Relaxed surfaces of C3TaTi4N2 (I4/mmm)

Miller indices refer to the conventional cell with roughly a = 3.1 Å, c = 21.6 Å. A slab's termination, or an adsorbate's site, needn't be the most stable one. Unless it was free, the lattice is the bulk crystal's, which may come from another functional.

A (001) slab (3 C, 2 N, 1 Ta and 4 Ti atoms), relaxed in r2SCAN:
10
Lattice="3.0613 0 0 0 3.0613 0 0 0 23.5805" pbc="T T F"
N 0 0 7.454
Ti 1.531 1.531 7.59
Ti 0 0 9.638
C 1.531 1.531 9.563
C 0 0 11.79
Ta 1.531 1.531 11.79
Ti 0 0 13.942
C 1.531 1.531 14.018
Ti 1.531 1.531 15.99
N 0 0 16.127

A (110) slab (15 C, 10 N, 5 Ta and 20 Ti atoms), relaxed in r2SCAN:
50
Lattice="4.3293 0 0 -2.1646 10.7786 0 0 0 23.5586" pbc="T T F"
C 0 0 7.347
C 2.165 2.224 7.396
C 0 8.554 7.396
Ta 2.165 0 7.504
Ti 0 2.219 7.541
N 0 4.352 7.532
N 2.165 6.426 7.532
Ti 2.165 8.56 7.541
Ti 2.165 4.325 7.641
Ti 0 6.453 7.641
Ta 0 0 9.631
C 2.165 0 9.556
C 0 2.2 9.59
N 2.165 4.333 9.638
N 0 6.446 9.638
C 2.165 8.578 9.59
Ti 2.165 2.195 9.651
Ti 0 4.298 9.665
Ti 2.165 6.481 9.665
Ti 0 8.583 9.651
C 0 0 11.779
Ta 2.165 0 11.779
Ti 0 2.202 11.779
C 2.165 2.209 11.779
N 0 4.339 11.779
Ti 2.165 4.304 11.779
N 2.165 6.44 11.779
Ti 0 6.474 11.779
C 0 8.569 11.779
Ti 2.165 8.577 11.779
Ta 0 0 13.928
Ti 2.165 2.195 13.908
Ti 0 4.298 13.894
N 2.165 4.333 13.921
N 0 6.446 13.921
Ti 2.165 6.481 13.894
Ti 0 8.583 13.908
C 2.165 0 14.002
C 0 2.2 13.969
C 2.165 8.578 13.969
Ti 2.165 4.325 15.917
Ti 0 6.453 15.917
Ti 0 2.219 16.018
N 0 4.352 16.026
N 2.165 6.426 16.026
Ti 2.165 8.56 16.018
Ta 2.165 0 16.055
C 0 0 16.212
C 2.165 2.224 16.162
C 0 8.554 16.162
